Relaxed surfaces of ZrSeS (Imma)

Miller indices refer to the conventional cell with roughly a = 7.6 Å, b = 7.4 Å, c = 10.6 Å. A slab's termination, or an adsorbate's site, needn't be the most stable one. Unless it was free, the lattice is the bulk crystal's, which may come from another functional.

A (110) slab (8 S, 8 Se and 8 Zr atoms), relaxed in r2SCAN+rVV10:
24
Lattice="7.4712 0 0 0.0888 7.4707 0 0 0 23.1419" pbc="T T F"
Se 5.805 2.014 7.229
Se 2.021 5.711 7.511
S 1.856 1.955 7.557
S 5.948 5.732 7.702
Zr 0.122 0.248 7.833
Zr 0.191 3.711 7.803
Se 3.851 0.242 10.228
Zr 2.149 5.749 10.218
Zr 5.779 5.744 10.186
S 0.115 0.048 10.27
S 3.933 3.984 10.323
Se 0.205 3.826 10.378
Se 5.862 2.033 12.764
S 5.749 5.778 12.819
Zr 3.916 0.113 12.924
S 2.17 2.078 12.872
Se 2.02 5.815 12.914
Zr 3.966 3.953 12.955
Zr 5.977 2.045 15.339
Zr 1.969 2.073 15.309
S 3.976 3.784 15.44
Se 3.956 0.24 15.631
S 0.242 0.361 15.585
Se 0.225 3.883 15.913

A (101) slab (16 S, 16 Se and 16 Zr atoms), relaxed in r2SCAN+rVV10 with the first 16 atoms held:
48
Lattice="7.4214 0 0 0 12.9691 0 0 0 27.323" pbc="T T F"
Zr 1.855 5.263 12.16
Zr 5.566 11.748 12.16
Se 3.76 4.094 13.662
Se 7.372 4.094 13.662
Se 0.05 10.578 13.662
Se 3.661 10.578 13.662
S 5.566 0.78 13.763
S 1.855 0.885 13.839
S 1.855 7.264 13.763
S 5.566 7.37 13.839
Zr 1.855 3.032 15.241
Zr 0 6.274 15.241
Zr 3.711 6.274 15.241
Zr 5.566 9.516 15.241
Zr 0 12.758 15.241
Zr 3.711 12.758 15.241
Se 3.548 2.161 7.538
Se 3.874 8.645 7.538
S 5.597 5.415 7.56
S 1.824 11.9 7.56
S 1.824 5.678 7.674
S 5.598 12.162 7.674
Zr 3.801 4.351 8.82
Zr 3.62 10.835 8.82
Zr 7.364 4.843 9.133
Zr 0.057 11.328 9.133
Zr 5.12 1.119 9.237
Zr 2.301 7.604 9.237
S 5.598 3.332 10.327
S 1.823 9.816 10.327
S 1.697 3.492 10.403
S 5.725 9.976 10.403
Se 7.337 0.337 10.713
Se 0.085 6.821 10.713
Se 3.904 6.425 10.791
Se 3.517 12.909 10.791
S 1.855 5.18 16.64
S 5.566 11.664 16.64
S 5.561 5.244 16.731
S 1.861 11.728 16.731
Se 3.802 1.993 16.829
Se 7.343 1.989 16.844
Se 0.078 8.474 16.844
Se 3.62 8.478 16.829
Zr 1.865 0.813 18.165
Zr 5.556 7.298 18.165
Se 1.884 0.636 20.506
Se 5.537 7.121 20.506

A (001) slab (8 S, 8 Se and 8 Zr atoms), relaxed in r2SCAN+rVV10 with the first 12 atoms held:
24
Lattice="7.4214 0 0 0 7.6083 0 0 0 23.0089" pbc="T T F"
Se 3.76 3.804 10.124
Se 7.372 3.804 10.124
Zr 1.855 1.902 10.191
Zr 1.855 5.706 10.191
Se 3.76 0 10.258
Se 7.372 0 10.258
S 1.855 2.026 12.751
Zr 0 3.804 12.817
Zr 3.711 3.804 12.817
S 1.855 5.582 12.751
S 5.566 2.026 12.882
S 5.566 5.582 12.882
S 5.566 1.7 7.303
S 5.566 5.908 7.303
S 1.855 1.72 7.63
S 1.855 5.888 7.63
Zr 3.84 0 7.693
Zr 7.292 0 7.693
Zr 5.566 1.78 15.311
Zr 5.566 5.829 15.311
Se 3.733 3.804 15.518
Se 7.399 3.804 15.518
Se 3.744 0 15.714
Se 7.388 0 15.714

A (015) slab (48 S, 48 Se and 48 Zr atoms), relaxed in r2SCAN+rVV10:
144
Lattice="15.2166 0 0 -3.8042 19.2824 0 0 0 27.127" pbc="T T F"
Se 3.814 9.929 7.938
Se -0.013 10.002 7.878
Se 7.62 10.044 7.872
Se 11.402 9.957 7.934
Zr 11.403 18.051 7.923
S 1.737 0.333 8.062
S 13.464 0.334 8.073
S 5.786 0.638 8.112
S 9.445 0.636 8.124
Se 11.428 13.569 8.433
Se 3.787 13.516 8.618
Zr 7.615 2.22 8.721
Zr -2.017 11.646 8.663
Zr 2.032 11.624 8.691
Zr 5.569 11.657 8.697
Zr 9.631 11.679 8.667
Zr -0.005 2.256 8.854
S 1.707 3.934 8.883
S 13.494 3.93 8.883
S 5.886 4.08 8.85
S 9.347 4.077 8.851
Se 0.003 13.5 8.895
Se 7.603 13.531 8.896
Zr 7.618 5.483 9.672
Zr -0.011 5.482 9.785
Se -0.056 17.089 9.923
Se 7.666 17.092 9.947
Se 3.808 17.062 10.009
S 1.742 7.365 10.062
S 13.446 7.359 10.075
S 5.837 7.468 10.082
S 9.409 7.463 10.095
Se 11.409 17.086 10.165
Zr 2.001 18.858 10.255
Zr 5.61 18.861 10.269
Zr 7.624 9.153 10.444
Zr -0.016 9.116 10.463
Zr -1.732 18.969 10.718
Zr 9.341 18.975 10.734
Se 3.829 1.512 11.002
Se 11.389 1.52 11.017
S -1.792 11.032 11.006
S 1.766 11.006 11.032
S 5.839 11.057 11.041
S 9.406 11.084 11.013
Se 7.606 1.385 11.172
Se 0.003 1.414 11.271
Zr 0.002 12.875 11.464
Zr 7.607 12.898 11.464
Se 3.821 4.995 11.976
Se 11.397 4.991 12.002
S -1.762 14.619 12.081
S 1.816 14.562 12.072
S 5.79 14.586 12.092
S 9.373 14.643 12.103
Se 7.613 4.94 12.228
Se -0.004 4.891 12.267
Zr 5.704 6.832 12.549
Zr 0.127 16.414 12.527
Zr 1.957 6.797 12.613
Zr 9.516 6.834 12.559
Zr 13.259 6.799 12.626
Zr 7.483 16.425 12.554
S -1.681 18.212 13.03
S 1.86 18.169 12.951
S 5.748 18.184 12.968
S 9.29 18.228 13.05
Se -0.003 8.612 13.077
Se 3.79 8.647 13.057
Se 7.612 8.65 13.087
Se 11.428 8.659 13.062
Zr 4.073 0.704 13.556
Zr 11.144 0.716 13.571
Se 3.801 12.052 14.04
Se 11.415 12.091 14.05
S 2.122 2.474 14.078
S 13.094 2.49 14.097
Se -0.015 12.044 14.065
Se 7.622 12.055 14.07
S 5.665 2.519 14.159
S 9.553 2.533 14.177
Zr -1.846 13.903 14.501
Zr 9.456 13.906 14.514
Zr 3.929 4.277 14.573
Zr 11.286 4.289 14.6
Zr 1.896 13.868 14.568
Zr 5.708 13.87 14.578
Se 3.8 15.763 14.899
Se 11.417 15.812 14.86
S 2.04 6.059 15.024
S 5.622 6.117 15.035
S 13.175 6.084 15.046
S 9.597 6.141 15.055
Se 0.015 15.712 15.125
Se 7.592 15.707 15.151
Zr 3.806 7.804 15.663
Zr 11.41 7.828 15.663
Se 15.214 0.006 15.856
Se 7.61 0.035 15.955
S 2.006 9.619 16.114
S 5.574 9.646 16.086
S 9.647 9.696 16.095
S 13.205 9.67 16.121
Se 0.024 19.183 16.11
Se 7.583 19.19 16.125
Zr 2.072 1.727 16.393
Zr 13.144 1.734 16.409
Zr 3.789 11.549 16.683
Zr 11.429 11.587 16.664
Zr 5.802 1.841 16.858
Zr 9.412 1.845 16.872
Se 0.004 3.617 16.962
S 2.004 13.24 17.032
S 5.575 13.234 17.045
Se 7.604 3.64 17.118
S -2.034 13.344 17.052
S 9.67 13.338 17.065
Se 3.746 3.61 17.18
Se 11.469 3.614 17.204
Zr 11.423 15.22 17.342
Zr 3.795 15.219 17.455
Se 3.809 7.172 18.231
Se 11.409 7.202 18.233
S -2.082 16.773 18.245
S 9.706 16.769 18.244
S 2.065 16.626 18.277
S 5.526 16.623 18.277
Zr 11.418 18.446 18.274
Zr 5.843 9.046 18.43
Zr 9.38 9.079 18.436
Zr 3.798 18.482 18.406
Se 7.625 7.187 18.509
Zr 1.781 9.023 18.46
Zr -1.787 9.057 18.464
Se -0.015 7.134 18.694
S 5.771 0.784 19.003
S 9.43 0.782 19.015
S 1.753 1.087 19.054
S 13.48 1.088 19.065
Zr 0.01 2.652 19.204
Se 0.011 10.746 19.194
Se 11.426 10.7 19.249
Se 7.598 10.773 19.189
Se 3.792 10.659 19.255

A (231) slab (48 S, 48 Se and 48 Zr atoms), relaxed in r2SCAN+rVV10:
144
Lattice="14.9424 0 0 -3.4196 19.5069 0 0 0 27.2075" pbc="T T F"
Se 7.531 4.241 7.876
Se 0.091 4.295 7.87
S 3.816 4.161 7.992
S 11.255 4.19 7.981
Se 9.696 13.884 8.007
Se 2.134 14.273 7.954
Zr 0.262 15.91 8.009
S -1.446 14.3 8.117
S 5.925 13.904 8.17
Se 3.782 0.66 8.458
Se 11.305 0.734 8.699
Zr 2.046 2.64 8.711
Zr 5.553 2.599 8.699
Zr 13.011 2.677 8.728
Se 5.846 10.396 8.698
Zr 7.748 12.287 8.715
Zr 9.543 2.618 8.754
Se -1.609 10.628 8.78
Zr 0.284 12.309 8.81
S 9.416 10.398 8.929
S 1.935 10.581 8.885
S 7.536 0.922 9.112
S 0.06 0.968 9.114
Zr 7.668 8.966 9.661
Zr 0.212 9.017 9.75
Se 9.543 6.911 9.93
Se 2.069 7.052 9.902
S 13.396 7.123 10.03
S 7.779 16.59 10.037
Se 4.013 16.789 10.023
Se 11.589 16.8 9.996
S 5.858 6.982 10.082
S 0.321 16.598 10.218
Zr 6.015 14.943 10.322
Zr 9.566 14.983 10.292
Zr 0.153 5.318 10.422
Zr 7.595 5.251 10.42
Zr -1.711 14.875 10.775
Zr 2.349 14.885 10.765
S 1.882 3.369 11.032
S 9.327 3.319 11.081
Se 5.635 3.35 11.147
S 4.059 13.205 11.134
S 11.487 13.223 11.127
Se 13.149 3.461 11.164
Se 0.317 13.087 11.243
Se 7.806 13.101 11.167
Zr 0.096 1.544 11.551
Zr 7.555 1.498 11.551
Se 3.96 9.532 11.998
Se 11.382 9.539 11.972
S 0.216 9.446 12.137
S 7.663 9.369 12.113
Se -1.404 19.243 12.085
Se 6.117 19.261 12.092
S 2.382 19.248 12.213
S 9.812 19.357 12.174
Zr 5.802 7.64 12.539
Zr 9.556 7.649 12.538
Zr 2.134 7.691 12.599
Zr 13.23 7.713 12.586
Zr 4.246 17.448 12.631
Zr 11.471 17.48 12.608
Se 0.201 5.845 13.026
S 5.922 15.639 13.03
Se 7.676 5.787 13.052
S 3.912 5.995 13.126
S 11.425 6.022 13.122
S -1.714 15.642 13.094
Se 9.551 15.76 13.09
Se 2.244 15.685 13.194
Zr 4.307 13.841 13.609
Zr 11.278 13.869 13.598
Se -1.601 12.025 14.014
S 0.15 2.208 14.081
S 7.579 2.181 14.086
Se 6.034 11.95 14.117
S 2.357 12.068 14.113
Se 3.861 2.358 14.181
Se 11.329 2.415 14.156
S 9.662 12.07 14.177
Zr 1.928 0.512 14.609
Zr 5.774 0.489 14.622
Zr 4.114 10.23 14.6
Zr 11.339 10.262 14.577
Zr 9.448 0.554 14.67
Zr 13.202 0.563 14.669
S 5.773 8.353 15.033
S 13.203 8.461 14.995
Se 9.468 8.449 15.115
Se 2.047 8.467 15.123
S 0.426 18.264 15.07
S 7.922 18.34 15.095
Se 4.202 18.17 15.235
Se 11.624 18.178 15.21
Zr 3.966 6.658 15.656
Zr 11.45 6.705 15.657
Se 5.855 4.742 16.043
Se 0.325 14.622 15.964
Se 7.778 14.608 16.04
S 9.677 4.884 16.126
Se 13.369 4.852 16.061
S 4.097 14.487 16.081
S 11.525 14.505 16.073
S 2.18 4.834 16.175
Zr -1.706 12.825 16.443
Zr 2.353 12.835 16.432
Zr 3.909 2.885 16.785
Zr 11.41 2.952 16.787
Zr 6.019 12.726 16.915
Zr 9.57 12.767 16.886
S 0.321 11.111 16.989
S 13.147 1.221 17.125
S 5.609 1.08 17.178
Se 3.996 10.909 17.212
Se 11.572 10.92 17.185
S 7.806 11.12 17.171
Se 1.993 1.151 17.306
Se 9.461 1.292 17.278
Zr 0.43 18.693 17.457
Zr 7.917 18.743 17.546
S 4.002 7.234 18.094
S 11.468 7.281 18.096
S -1.293 17.128 18.323
S 6.169 17.312 18.279
Zr 0.358 15.4 18.398
Se 2.252 17.082 18.427
Zr 5.993 5.526 18.48
Zr 2.016 5.563 18.497
Zr 9.461 5.585 18.453
Zr 13.452 5.604 18.509
Se 7.699 7.469 18.509
Zr 7.837 15.423 18.492
Se 9.739 17.314 18.51
Se 0.28 7.543 18.749
S 9.66 13.806 19.037
S 2.088 13.41 19.09
S 0.246 4.042 19.216
S 7.749 4.012 19.227
Zr 0.381 11.8 19.198
Se 5.889 13.826 19.2
Se 3.971 3.907 19.338
Se 11.473 3.962 19.332
Se -1.491 13.437 19.254

A (211) slab (16 S, 16 Se and 16 Zr atoms), relaxed in r2SCAN+rVV10 with the first 16 atoms held:
48
Lattice="7.4712 0 0 -3.7748 12.3176 0 0 0 27.8022" pbc="T T F"
S 1.967 0.583 12.207
Se 5.697 0.442 12.331
Se 0.168 6.687 12.29
S 3.941 6.704 12.417
Zr 5.722 4.996 13.137
S 0.032 3.288 13.858
Se -1.724 9.55 13.944
Se 3.805 3.306 13.985
S 2.007 9.409 14.068
Zr 5.767 1.626 14.749
Zr 0.144 7.785 14.749
Zr 3.879 7.785 14.749
S -1.719 6.161 15.429
Se -3.518 12.264 15.512
Se 2.011 6.02 15.553
S 0.255 12.282 15.639
Se 1.778 4.341 6.693
Se 1.886 10.381 7.204
S -1.869 10.52 7.679
Zr 1.915 2.807 8.489
Zr 0.145 9.019 8.524
Zr 3.608 8.988 8.521
Se 3.9 1.159 9.028
Se -1.848 7.235 9.067
S 1.87 7.395 9.095
S 0.128 1.187 9.16
Zr -1.843 11.76 9.834
S -0.058 10.107 10.726
Se 1.971 4.03 10.776
Se 3.731 10.117 10.848
S 5.699 3.84 10.865
Zr 3.828 2.199 11.541
Zr -1.792 8.324 11.532
Zr 0.09 2.199 11.556
Zr 1.941 10.556 16.381
S 3.811 8.909 17.05
Se 5.958 2.763 17.176
S 2.199 2.668 17.277
Se 0.144 8.831 17.283
Zr 0.321 0.933 17.808
Zr 2.153 7.126 17.876
Zr 3.969 0.997 18.202
Se 4.399 5.944 18.576
S 2.168 11.736 18.675
Se -1.695 11.716 18.878
Zr 2.828 4.104 19.181
S 0.925 5.605 19.374
S 3.988 2.32 20.308

A (011) slab (16 S, 16 Se and 16 Zr atoms), relaxed in r2SCAN+rVV10:
48
Lattice="7.4712 0 0 -0.2768 13.0964 0 0 0 27.122" pbc="T T F"
Zr 3.528 10.95 7.969
Se 3.602 6.63 8.862
Se 5.426 3.188 8.96
Se 1.602 9.806 8.961
Se 7.19 12.995 8.974
S 1.757 3.292 9.07
S -0.124 6.552 9.142
S 5.294 9.916 9.065
S 3.474 13.006 9.081
Zr 7.406 2.301 10.306
Zr 1.671 5.379 10.32
Zr 5.547 5.38 10.296
Zr 3.547 8.562 10.665
Zr 1.539 12.095 10.734
Zr 5.401 12.094 10.763
S 3.622 4.428 11.922
S 5.665 1.061 12.034
Se 7.333 4.333 12.019
S 1.821 7.512 12.019
Se 5.49 7.634 12.049
Se 1.918 1.173 12.054
Se 3.46 10.864 12.132
S 7.217 11.037 12.061
Zr 3.597 6.307 13.427
Zr 7.461 0.235 13.695
Se -0.15 8.775 14.99
Se 3.725 2.209 15.103
Se 1.669 5.369 15.068
S 5.393 5.481 15.087
S 3.564 8.601 15.061
Se 5.291 12.004 15.073
S 1.489 12.126 15.102
S -0.035 2.114 15.2
Zr 1.771 7.544 16.388
Zr 5.38 7.544 16.359
Zr 7.234 11.076 16.457
Zr 1.915 1.163 16.802
Zr 5.511 1.162 16.826
Zr 3.652 4.241 16.816
S 7.307 6.632 18.041
S 3.434 13.086 17.98
S 1.83 3.25 18.052
Se 3.591 6.643 18.148
S 5.487 9.723 18.057
Se 5.631 3.354 18.162
Se 1.708 9.832 18.161
Se 7.179 13.009 18.26
Zr 7.254 8.689 19.153

A (103) slab (32 S, 32 Se and 32 Zr atoms), relaxed in r2SCAN+rVV10 with the first 32 atoms held:
96
Lattice="13.0993 0 0 -4.2046 14.2348 0 0 0 27.7896" pbc="T T F"
Se 5.251 1.499 12.217
S 10.844 5.137 12.167
Se 4.171 5.153 12.217
Se 3.148 8.616 12.217
Se 2.069 12.271 12.217
S 8.741 12.255 12.167
S 11.947 1.594 12.285
S 9.845 8.712 12.285
Zr 3.08 2.844 13.073
Zr 0.978 9.962 13.073
Se 1.99 0.536 13.929
S 7.313 4.095 13.861
Se 0.91 4.19 13.929
Se -0.113 7.653 13.929
S 5.211 11.212 13.861
Se -1.192 11.307 13.929
S 8.417 0.551 13.979
S 6.314 7.669 13.979
Zr -0.234 1.866 14.663
Zr 6.316 1.866 14.663
Zr 5.265 5.424 14.663
Zr -2.336 8.983 14.663
Zr 4.214 8.983 14.663
Zr 3.162 12.542 14.663
S 4.215 3.18 15.347
S 2.113 10.297 15.347
Se 10.642 3.195 15.398
Se 9.619 6.658 15.398
Se 8.54 10.313 15.398
Se 7.517 13.776 15.398
S 3.216 6.754 15.466
S 1.114 13.871 15.466
Se 1.352 6.186 6.638
Se -0.609 13.394 6.763
S 7.694 0.34 7.305
S 7.303 7.962 7.396
S 8.509 4.508 7.583
S 6.445 11.522 7.581
Zr 7.507 2.488 8.44
Zr 4.507 12.674 8.439
Zr -0.072 5.784 8.482
Zr 6.48 5.972 8.535
Zr 5.536 9.191 8.535
Zr -2.139 12.911 8.501
S 4.37 7.099 8.943
Se 12.949 0.005 8.981
Se 11.904 3.463 8.989
Se 10.827 7.136 8.974
Se 9.829 10.576 8.976
S 5.44 3.583 9.071
S 3.364 10.632 9.068
Zr 9.8 4.872 9.914
Zr 7.73 11.92 9.907
Se 8.625 2.499 10.707
S 0.908 6.071 10.734
Se 5.451 13.268 10.708
S 1.946 2.51 10.785
Se 7.593 6.17 10.84
S -0.158 9.625 10.781
Se 6.579 9.631 10.837
S -1.191 13.191 10.76
Zr 0.907 0.298 11.531
Zr -0.122 3.814 11.519
Zr -1.189 7.418 11.533
Zr -2.22 10.925 11.525
Zr 6.345 3.831 11.574
Zr 4.254 10.912 11.572
Zr 9.516 0.982 16.28
Zr 7.407 8.095 16.271
S 0.678 2.028 17.025
S -1.423 9.151 17.031
Se 6.389 5.701 17.098
Se 4.289 12.84 17.092
Se 7.338 2.206 17.167
S -0.271 5.661 17.218
Se 5.22 9.286 17.187
S -2.365 12.786 17.158
Zr 10.601 6.9 17.692
Zr 8.493 14.043 17.691
Zr 1.994 14.064 17.74
Zr 4.126 6.878 17.793
Zr 11.749 3.501 18.07
Zr 9.61 10.598 18.053
Se 3.277 4.407 18.259
Se 1.716 8.146 18.441
Se 1.314 11.634 18.445
S 10.731 1.155 18.551
S 8.628 8.272 18.553
S 9.782 4.832 18.678
S 7.68 11.96 18.667
Zr -0.843 12.685 19.082
Zr 1.321 5.592 19.182
Se 4.336 0.804 19.279
S 3.007 7.416 20.101
Se -0.048 3.784 20.32
Se -2.178 10.918 20.311

A (321) slab (40 S, 40 Se and 40 Zr atoms), relaxed in r2SCAN+rVV10:
120
Lattice="14.9424 0 0 3.6076 19.3282 0 0 0 25.267" pbc="T T F"
Se 9.433 3.073 7.761
Se 1.988 3.181 7.81
Se 14.972 12.848 7.938
Zr 13.059 14.42 7.895
Se 7.614 12.564 8.045
S 5.713 3.033 8.106
S 13.146 3.056 8.087
S 11.341 12.851 8.134
S 3.82 12.587 8.163
Zr 7.682 1.439 8.747
Zr 11.177 1.421 8.704
Zr 3.704 1.466 8.705
Zr 15.18 1.51 8.685
S 7.31 9.088 8.719
Zr 5.63 10.995 8.746
S 13.038 19.003 8.696
S 5.559 19.091 8.685
Se 11.293 9.192 8.814
S 14.852 9.288 8.918
Zr 13.119 10.939 8.856
Se 9.3 18.906 8.947
Se 16.807 18.931 8.91
Se 3.733 9.115 8.966
Zr 5.656 7.689 9.687
Zr 13.198 7.672 9.772
Se 7.66 5.717 10.016
Se 15.085 5.777 9.967
S 3.946 5.694 10.143
S 11.427 5.799 10.118
Se 5.688 15.372 10.055
Se 13.141 15.385 10.137
S 9.453 15.232 10.201
S 16.826 15.234 10.164
Zr 13.171 3.986 10.447
Zr 3.889 13.582 10.352
Zr 7.467 13.567 10.363
Zr 5.739 3.993 10.475
Zr 11.131 13.463 10.805
Zr 15.16 13.469 10.766
S 14.982 2.146 11.043
S 7.476 2.059 11.077
Se 16.882 11.629 11.138
S 5.677 11.845 11.058
S 13.145 11.817 11.126
Se 3.806 2.094 11.192
Se 11.315 2.086 11.157
Se 9.413 11.615 11.164
Zr 13.349 0.212 11.525
Zr 5.659 0.2 11.56
Se 11.297 17.771 12.049
Se 3.91 17.824 12.053
S 15.15 17.79 12.123
Se 5.755 8.248 12.248
S 7.592 17.787 12.202
S 1.994 8.044 12.286
S 9.491 8.06 12.31
Se 13.217 8.258 12.262
Zr 3.879 6.333 12.633
Zr 11.35 6.333 12.633
Zr 7.593 6.354 12.593
Zr 17.065 16.005 12.617
Zr 15.107 6.312 12.674
Zr 9.243 15.989 12.65
Se 2.003 4.418 13.019
Se 9.483 4.409 13.005
S 5.765 4.622 12.981
S 13.21 4.607 12.957
S 3.774 14.208 13.064
S 11.158 14.205 13.144
Se 7.456 14.171 13.214
Se 15.012 14.224 13.218
Zr 9.352 12.455 13.742
Zr 17.042 12.466 13.707
S 9.556 0.849 14.141
Se 5.819 1.038 14.129
Se 13.287 1.052 14.103
Se 3.953 10.573 14.075
Se 11.386 10.581 14.11
S 2.081 0.821 14.209
S 7.719 10.521 14.224
S 15.225 10.608 14.19
Zr 11.149 18.526 14.501
Zr 15.178 18.532 14.462
Zr 2.019 8.673 14.792
Zr 9.53 8.68 14.82
Zr 3.899 18.428 14.904
Zr 7.477 18.413 14.915
S 11.273 6.867 15.149
S 3.812 6.973 15.124
Se 13.167 16.61 15.13
S 9.483 16.761 15.103
S 16.855 16.763 15.066
Se 5.678 16.623 15.212
Se 7.616 6.89 15.3
Se 15.041 6.949 15.251
Zr 9.503 4.994 15.495
Zr 2.102 4.978 15.58
S 7.849 3.378 16.349
Se 4.025 3.552 16.301
Se 17.008 13.089 16.32
Zr 9.582 1.728 16.411
Se 9.501 13.064 16.357
Zr 2.128 1.671 16.52
Se 11.408 3.474 16.453
S 15.391 3.578 16.548
Zr 15.018 11.228 16.52
Zr 4.054 11.201 16.562
Zr 7.521 11.157 16.582
Zr 11.524 11.246 16.563
S 5.807 12.904 16.581
S 13.27 12.992 16.571
S 3.938 0.08 17.104
S 14.967 19.144 17.133
Se 0.145 0.103 17.222
S 2.046 9.634 17.161
S 9.555 9.61 17.18
Se 11.337 19.146 17.329
Zr 13.249 17.575 17.372
Se 5.77 9.486 17.457
Se 13.267 9.594 17.506

A (100) slab (12 S, 12 Se and 12 Zr atoms), relaxed in r2SCAN+rVV10:
36
Lattice="7.4214 0 0 0 10.5029 0 0 0 26.4125" pbc="T T F"
Se 3.952 2.78 7.322
Se 3.469 7.723 7.322
Zr 3.711 5.251 8.016
S 5.619 5.137 9.446
S 1.803 5.366 9.446
S 5.53 0.116 9.49
Zr 5.339 2.694 9.498
Zr 2.082 7.809 9.498
S 1.891 10.387 9.49
Zr 0 0 11.185
Se 0.034 2.695 11.225
Se 7.387 7.808 11.225
Zr 3.711 0 11.349
Se 3.605 2.691 11.401
Se 3.816 7.812 11.401
S 5.603 0.068 13.051
S 1.819 10.435 13.051
Zr 5.699 2.626 13.206
Zr 1.722 7.877 13.206
S 5.603 5.184 13.362
S 1.819 5.319 13.362
Se 3.605 2.561 15.011
Se 3.816 7.942 15.011
Zr 3.711 5.251 15.063
Se 0.034 2.556 15.187
Zr 0 5.251 15.228
Se 7.387 7.946 15.187
Zr 5.339 2.558 16.914
S 5.53 5.135 16.922
S 1.891 5.368 16.922
Zr 2.082 7.945 16.914
S 5.619 0.114 16.967
S 1.803 10.389 16.967
Zr 3.711 0 18.396
Se 3.952 2.472 19.091
Se 3.469 8.031 19.091

A (101) slab (16 S, 16 Se and 16 Zr atoms), relaxed in r2SCAN+rVV10:
48
Lattice="7.4712 0 0 0.0992 12.8827 0 0 0 27.323" pbc="T T F"
Zr 5.472 0.97 7.942
Se 3.533 2.055 8.975
Se 7.281 8.547 8.976
Se 5.518 11.626 9
S 7.218 1.977 9.094
Se 1.73 5.114 9.058
S 5.467 5.194 9.123
S 3.602 8.486 9.114
S 1.779 11.804 9.222
Zr 3.538 6.405 10.375
Zr 7.393 6.396 10.372
Zr 1.762 9.442 10.365
Zr 5.436 3.26 10.734
Zr 3.59 12.699 10.783
Zr 7.44 12.688 10.788
S 1.72 7.409 11.886
S 5.409 0.977 11.997
S 3.671 4.267 12.077
Se 5.471 7.513 12.1
S 7.43 10.631 12.077
Se 1.679 1.033 12.193
Se 7.347 4.188 12.168
Se 3.686 10.559 12.17
Zr 5.404 5.442 13.556
Zr 1.712 11.456 13.767
Se 5.338 2.982 15.13
Se 3.43 6.339 15.153
S 7.157 6.267 15.246
Se 1.645 9.385 15.223
S 3.445 12.631 15.246
Se 7.24 12.71 15.155
S 1.608 3.038 15.327
S 5.396 9.489 15.437
Zr 3.526 4.199 16.541
Zr 7.148 4.21 16.535
Zr 1.581 0.756 16.589
Zr 3.578 10.493 16.948
Zr 5.354 7.456 16.959
Zr 7.194 10.502 16.951
S 5.337 5.094 18.101
S 7.27 2.039 18.229
S 3.514 8.412 18.209
S 1.649 11.704 18.2
Se 3.484 1.96 18.348
Se 1.598 5.272 18.323
Se 7.306 8.351 18.347
Se 5.386 11.784 18.265
Zr 1.545 3.046 19.381

A (211) slab (32 S, 32 Se and 32 Zr atoms), relaxed in r2SCAN+rVV10 with the first 38 atoms held:
96
Lattice="12.8831 0 0 4.3781 14.2866 0 0 0 27.8883" pbc="T T F"
Zr 2.054 1.153 11.613
Zr 8.496 1.153 11.613
Zr 9.59 4.725 11.613
Zr 4.243 8.297 11.613
Zr 10.685 8.297 11.613
Zr 11.779 11.868 11.613
S 8.583 6.982 12.293
S 10.772 14.125 12.293
Se 7.355 3.456 12.417
Se 14.946 6.913 12.376
Se 9.544 10.6 12.417
Se 17.135 14.056 12.376
S 13.857 3.301 12.503
S 16.046 10.444 12.503
Zr 11.702 2.098 13.224
Zr 13.891 9.242 13.224
S 9.547 0.896 13.944
S 11.736 8.039 13.944
Se 3.166 0.74 14.03
Se 5.355 7.884 14.03
Se 10.648 4.427 14.071
Se 12.837 11.57 14.071
S 4.127 4.358 14.154
S 6.316 11.501 14.154
Zr 2.026 3.043 14.835
Zr 8.467 3.043 14.835
Zr 3.12 6.615 14.835
Zr 4.215 10.187 14.835
Zr 10.656 10.187 14.835
Zr 5.309 13.758 14.835
S 12.807 1.729 15.515
S 14.996 8.872 15.515
Se 6.286 1.66 15.598
Se 13.768 5.346 15.639
Se 8.475 8.803 15.598
Se 15.957 12.49 15.639
S 7.387 5.191 15.725
S 9.576 12.334 15.725
Se 12.079 7.601 6.706
Se 14.317 13.18 6.691
S 12.114 5.389 6.77
Se 7.336 11.32 7.329
Se 5.179 4.168 7.354
S 4.14 0.599 7.764
S 6.329 7.744 7.758
Zr 10.792 6.358 8.55
Zr 3.288 2.95 8.609
Zr 4.34 6.258 8.614
Zr 5.461 10.091 8.608
Zr 6.503 13.393 8.605
Zr 12.903 13.515 8.556
Se 8.592 5.015 9.092
S 2.234 5.093 9.073
Se 10.75 12.107 9.104
S 4.42 12.233 9.106
S 7.508 1.418 9.232
Se 1.012 1.543 9.165
Se 3.195 8.678 9.165
S 9.686 8.563 9.278
Zr 5.322 0.196 9.932
Zr 7.544 7.361 9.925
S 5.41 6.125 10.817
Se 14.072 13.109 10.844
S 7.595 13.258 10.811
Se 4.315 2.507 10.939
S 10.601 2.467 10.939
Se 11.883 5.968 10.864
S 12.792 9.604 10.943
Se 6.495 9.66 10.935
Zr 5.226 4.064 16.443
Zr 7.326 11.185 16.477
S 12.775 13.336 16.958
S 3.111 2.796 17.172
S 5.23 9.987 17.241
Se 9.556 2.582 17.293
S 10.46 6.22 17.358
Se 4.133 6.296 17.379
Se 11.743 9.729 17.373
Se 6.31 13.464 17.396
Zr 7.418 1.351 17.859
Zr 1.902 4.919 17.95
Zr 9.345 8.487 17.923
Zr 10.664 12.001 17.877
Zr 4.048 12.137 17.94
Zr 8.346 4.999 18.285
Se 12.959 3.146 18.678
S 6.335 3.433 18.768
S 8.624 10.808 18.764
Se 7.389 7.285 19.012
Se 14.932 10.732 19.009
S 15.891 14.164 19.03
Zr 13.858 12.981 19.13
Zr 11.683 5.197 19.256
S 13.677 6.564 19.448
Se 11.337 13.766 19.91
S 9.627 4.615 20.388
